Relaxed structures: P63/mmc Dy(0001) on I-42m V3S(110)

8 cells of Dy(0001) on 3 of V3S(110), with [11-20] along [1-1-1]; the film is strained by +4.1% and −4.8% in the plane and +0.4% along its normal. The learned potential PET-MAD placed the film on the substrate, for up to three pairs of terminations. DFT then relaxed up to 6 Å on each side of the interface, with the rest of the substrate held and the rest of the film rigid, and the same atoms of each slab alone.

The interface (40 Dy, 24 S and 72 V atoms), relaxed in r2SCAN+rVV10:
136
Lattice="-2.2606 6.6343 0 -11.303 -6.6343 0 0 0 38.4" pbc="T T F"
V -10.336 -0.004 6.67
V -5.815 -0.004 6.67
V -1.294 -0.004 6.67
S -11.242 -4.771 6.802
S -8.978 -1.87 6.798
S -4.457 -1.87 6.798
S -8.982 1.863 6.802
S -4.461 1.863 6.802
S -2.196 4.764 6.798
V -9.004 -4.208 6.97
V -11.262 -2.432 6.975
V -6.741 -2.432 6.975
V -6.744 2.426 6.97
V -2.222 2.426 6.97
V -4.48 4.202 6.975
V -12.384 -0.005 7.766
V -7.863 -0.005 7.766
V -3.341 -0.005 7.766
V -10.248 -4.049 9.02
V -12.509 -2.594 9.026
V -7.988 -2.594 9.026
V -10.183 -1.244 9.011
V -5.662 -1.244 9.011
V -10.184 1.239 9.01
V -5.662 1.239 9.01
V -1.141 1.239 9.01
V -7.987 2.585 9.02
V -3.466 2.585 9.02
V -5.728 4.04 9.026
V -3.401 5.39 9.011
V -12.337 -0.001 10.24
V -7.816 -0.001 10.24
V -3.295 -0.001 10.24
S -11.288 -4.737 10.958
S -9.026 -1.896 10.964
S -4.505 -1.896 10.964
S -9.027 1.897 10.958
S -4.506 1.897 10.958
S -2.244 4.738 10.964
V -9.042 -4.262 11.367
V -11.303 -2.373 11.367
V -6.782 -2.373 11.367
V -6.782 2.373 11.367
V -2.261 2.373 11.367
V -4.521 4.261 11.367
V -10.136 0 11.65
V -5.614 0 11.65
V -1.093 0 11.65
V -12.396 0 12.972
V -7.875 0 12.972
V -3.354 0 12.972
V -11.303 -4.261 13.29
V -9.034 -2.389 13.282
V -4.501 -2.383 13.259
V -9.049 2.374 13.277
V -4.507 2.366 13.273
V -2.245 4.25 13.281
S -9.038 -4.723 13.738
S -11.289 -1.899 13.718
S -6.753 -1.886 13.674
S -6.766 1.897 13.685
S -2.251 1.9 13.74
S -4.5 4.735 13.713
V -10.119 0.007 14.417
V -5.57 -0.001 14.437
V -1.057 -0.006 14.46
V -5.7 -2.658 15.587
V -7.992 -1.24 15.57
V -3.464 -1.216 15.615
V -7.969 1.211 15.58
V -5.678 2.609 15.607
V -3.417 3.986 15.639
V -10.233 -5.422 15.664
V -7.981 -4.035 15.725
V -10.271 -2.614 15.679
V -12.495 -1.253 15.661
V -3.43 1.203 15.673
V -1.183 2.552 15.718
V -10.151 -0.028 16.824
V -5.647 -0.049 16.96
V -1.1 -0.034 16.974
S -6.811 -1.989 17.523
S -6.778 1.859 17.572
S -4.553 4.687 17.582
V -4.518 -2.502 17.832
S -11.31 -1.889 17.808
S -8.993 -4.81 17.868
V -11.285 -4.207 17.909
V -9.073 -2.463 17.867
S -2.235 1.793 17.899
V -9.02 2.394 17.937
V -4.523 2.385 17.926
V -2.322 4.116 17.888
V -8.049 -0.055 17.962
V -3.571 -0.081 18.104
V -12.557 -0.026 18.075
Dy -10.058 -0.14 19.886
Dy -6.151 -1.326 20.068
Dy -0.579 0.628 20.236
Dy -7.224 2.018 20.286
Dy -4.87 4.61 20.313
Dy -8.95 -3.617 20.51
Dy -12.381 -2.482 20.523
Dy -3.74 1.504 20.619
Dy -8.009 -0.208 22.929
Dy -11.713 0.615 23.003
Dy -6.857 -3.509 23.17
Dy -4.345 -0.876 23.182
Dy -1.71 1.665 23.219
Dy -2.996 4.916 23.222
Dy -10.461 -2.587 23.316
Dy -5.515 2.444 23.283
Dy -8.918 -3.862 25.945
Dy -6.375 -1.375 25.945
Dy -10.049 -0.545 25.945
Dy -0.159 0.284 25.945
Dy -3.832 1.113 25.945
Dy -7.505 1.943 25.945
Dy -1.289 3.601 25.945
Dy -4.962 4.431 25.945
Dy -6.884 -3.408 28.818
Dy -10.557 -2.579 28.818
Dy -4.34 -0.92 28.818
Dy -8.014 -0.091 28.818
Dy -11.687 0.738 28.818
Dy -1.797 1.568 28.818
Dy -5.471 2.397 28.818
Dy -2.928 4.885 28.818
Dy -8.912 -3.848 31.562
Dy -6.369 -1.361 31.562
Dy -10.043 -0.531 31.562
Dy -0.152 0.298 31.562
Dy -3.826 1.127 31.562
Dy -7.499 1.956 31.562
Dy -1.283 3.615 31.562
Dy -4.956 4.444 31.562

The slab of I-42m V3S(110) alone (24 S and 72 V atoms), relaxed in r2SCAN+rVV10:
96
Lattice="-2.2606 6.6343 0 -11.303 -6.6343 0 0 0 25.6" pbc="T T F"
V -10.336 -0.004 7.154
V -5.815 -0.004 7.154
V -1.294 -0.004 7.154
S -11.242 -4.771 7.286
S -8.978 -1.87 7.282
S -4.457 -1.87 7.282
S -8.982 1.863 7.286
S -4.461 1.863 7.286
S -2.196 4.764 7.282
V -9.004 -4.208 7.454
V -11.262 -2.432 7.459
V -6.741 -2.432 7.459
V -6.744 2.426 7.454
V -2.222 2.426 7.454
V -4.48 4.202 7.459
V -12.384 -0.005 8.249
V -7.863 -0.005 8.249
V -3.341 -0.005 8.249
V -10.248 -4.049 9.503
V -12.509 -2.594 9.51
V -7.988 -2.594 9.51
V -10.183 -1.244 9.494
V -5.662 -1.244 9.494
V -10.184 1.239 9.493
V -5.662 1.239 9.493
V -1.141 1.239 9.493
V -7.987 2.585 9.503
V -3.466 2.585 9.503
V -5.728 4.04 9.51
V -3.401 5.39 9.494
V -12.337 -0.001 10.723
V -7.816 -0.001 10.723
V -3.295 -0.001 10.723
S -11.288 -4.737 11.442
S -9.026 -1.896 11.447
S -4.505 -1.896 11.447
S -9.027 1.897 11.442
S -4.506 1.897 11.442
S -2.244 4.738 11.447
V -9.042 -4.262 11.85
V -11.303 -2.373 11.85
V -6.782 -2.373 11.85
V -6.782 2.373 11.85
V -2.261 2.373 11.85
V -4.521 4.261 11.85
V -10.136 0 12.134
V -5.614 0 12.134
V -1.093 0 12.134
V -12.396 0 13.455
V -7.875 0 13.455
V -3.354 0 13.455
V -11.296 -4.258 13.759
V -9.03 -2.375 13.763
V -4.509 -2.375 13.763
V -9.035 2.376 13.759
V -4.514 2.376 13.759
V -2.248 4.259 13.763
S -9.027 -4.736 14.197
S -11.284 -1.89 14.201
S -6.762 -1.89 14.201
S -6.767 1.898 14.197
S -2.245 1.898 14.197
S -4.502 4.744 14.201
V -10.106 0.005 14.925
V -5.584 0.005 14.925
V -1.063 0.005 14.925
V -10.232 -5.415 16.119
V -12.495 -1.221 16.126
V -7.974 -1.221 16.126
V -3.453 -1.221 16.126
V -7.972 1.219 16.119
V -3.45 1.219 16.119
V -7.967 -4.03 16.152
V -10.237 -2.602 16.154
V -5.716 -2.602 16.154
V -5.707 2.604 16.152
V -1.185 2.604 16.152
V -3.456 4.033 16.154
V -10.177 0.013 17.423
V -5.655 0.013 17.423
V -1.134 0.013 17.423
S -9.065 -4.746 18.304
V -11.355 -4.186 18.28
V -9.077 -2.428 18.283
V -4.556 -2.428 18.283
S -11.294 -1.872 18.328
S -6.773 -1.872 18.328
S -6.804 1.889 18.304
S -2.283 1.889 18.304
V -9.095 2.448 18.281
V -4.574 2.448 18.281
V -2.296 4.206 18.283
S -4.512 4.762 18.328
V -12.624 -0.002 18.389
V -8.103 -0.002 18.389
V -3.582 -0.002 18.389

The strained slab of P63/mmc Dy(0001) alone (40 Dy atoms), relaxed in r2SCAN+rVV10:
40
Lattice="-2.2606 6.6343 0 -11.303 -6.6343 0 0 0 25.6" pbc="T T F"
Dy -8.887 -3.824 7.296
Dy -6.345 -1.336 7.293
Dy -10.018 -0.508 7.287
Dy -0.129 0.322 7.287
Dy -3.8 1.151 7.292
Dy -7.478 1.982 7.294
Dy -1.258 3.64 7.296
Dy -4.932 4.469 7.29
Dy -6.834 -3.398 10.007
Dy -10.506 -2.569 10.006
Dy -4.29 -0.911 10.004
Dy -7.965 -0.081 10.004
Dy -11.637 0.747 10.002
Dy -1.747 1.577 10.004
Dy -5.42 2.406 10.004
Dy -2.878 4.895 10.004
Dy -8.882 -3.856 12.81
Dy -6.339 -1.368 12.81
Dy -10.013 -0.539 12.81
Dy -0.123 0.29 12.81
Dy -3.796 1.119 12.81
Dy -7.47 1.949 12.81
Dy -1.253 3.607 12.81
Dy -4.926 4.437 12.81
Dy -6.848 -3.402 15.683
Dy -10.521 -2.573 15.683
Dy -4.304 -0.914 15.683
Dy -7.978 -0.085 15.683
Dy -11.651 0.744 15.683
Dy -1.761 1.574 15.683
Dy -5.435 2.403 15.683
Dy -2.892 4.891 15.683
Dy -8.876 -3.842 18.427
Dy -6.333 -1.355 18.427
Dy -10.007 -0.525 18.427
Dy -0.117 0.304 18.427
Dy -3.79 1.133 18.427
Dy -7.463 1.962 18.427
Dy -1.247 3.621 18.427
Dy -4.92 4.45 18.427
